Relaxed crystal structures

Th4Co17Ir3 (P-62m), relaxed in r2SCAN:
{"group": "P-62m", "cell": {"a": 10.116, "c": 4.005}, "sites": [["Th", "1a", 0, 0, 0], ["Th", "3f", 0.4661, 0, 0], ["Co", "2c", "1/3", "2/3", 0], ["Co", "6j", 0.3506, 0.2107, 0], ["Co", "3g", 0.7353, 0, 0.5], ["Co", "6k", 0.506, 0.2661, 0.5], ["Ir", "3g", 0.2441, 0, 0.5]]}
